Relaxed structures: Pnma NiSi(001) on P63/mmc Ru(10-11)

3 cells of NiSi(001) on 4 of Ru(10-11), with [110] along [01-1-1]; the film is strained by +3.9% and −0.9% in the plane and −1.7% along its normal. The learned potential PET-MAD placed the film on the substrate, for up to three pairs of terminations. DFT then relaxed up to 6 Å on each side of the interface, with the rest of the substrate held and the rest of the film rigid, and the same atoms of each slab alone.

The interface (30 Ni, 48 Ru and 30 Si atoms), relaxed in r2SCAN+rVV10:
108
Lattice="-4.0487 4.8653 0 -6.7479 -4.8653 0 0 0 38.4" pbc="T T F"
Ru -9.448 -0.173 7.079
Ru -6.749 -0.173 7.079
Ru -4.05 -0.173 7.079
Ru -1.351 -0.173 7.079
Ru -8.098 -2.393 7.363
Ru -5.398 -2.393 7.363
Ru -6.748 2.472 7.363
Ru -4.049 2.472 7.363
Ru -6.75 -3.947 9.035
Ru -8.1 0.918 9.035
Ru -5.4 0.918 9.035
Ru -2.701 0.918 9.035
Ru -9.447 -1.321 9.339
Ru -6.748 -1.321 9.339
Ru -4.049 -1.321 9.339
Ru -5.399 3.544 9.339
Ru -8.098 -2.808 11.088
Ru -5.399 -2.808 11.088
Ru -6.749 2.057 11.088
Ru -4.049 2.057 11.088
Ru -8.098 -0.189 11.425
Ru -5.399 -0.189 11.425
Ru -2.7 -0.189 11.425
Ru -4.049 4.677 11.425
Ru -6.744 -1.696 13.125
Ru -4.047 -1.676 13.119
Ru -5.396 3.172 13.121
Ru -2.694 3.185 13.122
Ru -1.349 0.927 13.439
Ru -9.435 0.939 13.46
Ru -6.747 0.921 13.451
Ru -4.032 0.932 13.467
Ru -4.062 4.336 15.136
Ru -8.081 -0.554 15.194
Ru -5.394 -0.535 15.182
Ru -2.675 -0.544 15.182
Ru -6.765 -2.794 15.526
Ru -3.968 -2.818 15.511
Ru -5.416 2.049 15.527
Ru -2.698 2.072 15.512
Ru -9.425 0.564 17.095
Ru -4.018 0.539 17.16
Ru -1.347 0.566 17.236
Ru -5.316 -1.722 17.414
Ru -6.774 0.506 17.355
Ru -4.051 3.165 17.411
Ru -2.725 -1.671 17.546
Ru -8.116 -1.743 17.617
Si -5.251 1.694 18.892
Si -10.544 -0.022 19.078
Si -6.455 -1.432 19.362
Ni -4.86 -3.406 19.512
Ni -4.253 -0.485 19.519
Ni -3.118 2.659 19.643
Ni -7.569 -3.197 20.113
Ni -5.538 3.709 20.098
Ni -6.583 0.555 20.302
Si -8.55 -0.644 20.616
Si -3.508 -2.2 20.777
Si -2.793 0.734 20.767
Si -5.859 -3.375 21.621
Si -4.978 -0.135 21.722
Si -3.983 3.064 21.683
Ni -6.968 -1.264 22.21
Ni -1.074 0.304 22.257
Ni -6.005 2.056 22.287
Ni -4.477 -2.079 22.946
Ni -9.39 -0.413 22.903
Ni -3.553 1.149 22.971
Si -8.298 -2.601 23.484
Si -2.455 -0.962 23.532
Si -7.388 0.662 23.485
Si -6.078 -1.536 24.442
Si -0.23 0.085 24.442
Si -5.178 1.707 24.442
Ni -4.069 -0.438 24.997
Ni -9.018 1.184 24.997
Ni -3.169 2.806 24.997
Ni -7.444 -2.869 25.691
Ni -6.544 0.374 25.691
Ni -5.644 3.618 25.691
Si -3.604 -2.348 26.245
Si -8.553 -0.726 26.245
Si -2.705 0.896 26.245
Si -5.815 -3.396 27.168
Si -4.915 -0.153 27.168
Si -4.016 3.091 27.168
Ni -6.917 -1.248 27.731
Ni -1.069 0.373 27.731
Ni -6.017 1.995 27.731
Ni -4.47 -2.057 28.41
Ni -9.418 -0.435 28.41
Ni -3.57 1.186 28.41
Si -8.331 -2.562 28.911
Si -2.483 -0.94 28.911
Si -7.431 0.682 28.911
Si -6.097 -1.536 29.953
Si -0.249 0.086 29.953
Si -5.197 1.708 29.953
Ni -4.139 -0.421 30.396
Ni -9.087 1.201 30.396
Ni -3.239 2.823 30.396
Ni -7.559 -2.828 31.062
Ni -1.711 -1.206 31.062
Ni -6.659 0.416 31.062
Si -3.587 -2.366 31.401
Si -8.535 -0.744 31.401
Si -2.687 0.878 31.401

The strained slab of Pnma NiSi(001) alone (30 Ni and 30 Si atoms), relaxed in r2SCAN+rVV10:
60
Lattice="-4.0487 4.8653 0 -6.7479 -4.8653 0 0 0 25.6" pbc="T T F"
Si -10.522 -0.195 6.522
Si -5.452 1.825 6.866
Ni -4.296 -0.165 7.212
Ni -3.327 2.538 7.162
Si -6.082 -1.61 7.284
Ni -9.001 1.259 7.251
Ni -7.463 -3.289 7.674
Ni -1.477 -0.993 7.753
Ni -6.712 0.408 7.937
Si -8.546 -0.938 8.099
Si -3.478 -2.161 8.186
Si -2.72 0.809 8.429
Si -5.822 -3.474 9.301
Si -4.006 3.082 9.278
Si -5.007 -0.117 9.386
Ni -6.923 -1.387 9.767
Ni -6.032 2.03 9.822
Ni -1.036 0.321 9.892
Ni -4.438 -2.106 10.502
Ni -9.348 -0.496 10.506
Ni -3.528 1.152 10.564
Si -7.351 0.603 11.047
Si -8.259 -2.631 11.106
Si -2.428 -1.003 11.113
Si -6.047 -1.576 12.027
Si -0.199 0.046 12.027
Si -5.147 1.668 12.027
Ni -4.038 -0.477 12.581
Ni -8.986 1.145 12.581
Ni -3.138 2.767 12.581
Ni -7.413 -2.909 13.275
Ni -6.513 0.335 13.275
Ni -5.613 3.579 13.275
Si -3.573 -2.387 13.829
Si -8.522 -0.766 13.829
Si -2.673 0.856 13.829
Si -5.784 -3.436 14.752
Si -4.884 -0.192 14.752
Si -3.984 3.051 14.752
Ni -6.886 -1.288 15.315
Ni -1.038 0.334 15.315
Ni -5.986 1.956 15.315
Ni -4.439 -2.097 15.995
Ni -9.387 -0.475 15.995
Ni -3.539 1.147 15.995
Si -8.3 -2.601 16.495
Si -2.451 -0.98 16.495
Si -7.4 0.642 16.495
Si -6.066 -1.575 17.537
Si -0.217 0.047 17.537
Si -5.166 1.668 17.537
Ni -4.108 -0.46 17.98
Ni -9.056 1.162 17.98
Ni -3.208 2.784 17.98
Ni -7.528 -2.867 18.646
Ni -6.628 0.377 18.646
Ni -5.728 3.62 18.646
Si -3.556 -2.405 18.985
Si -8.504 -0.783 18.985
Si -2.656 0.838 18.985
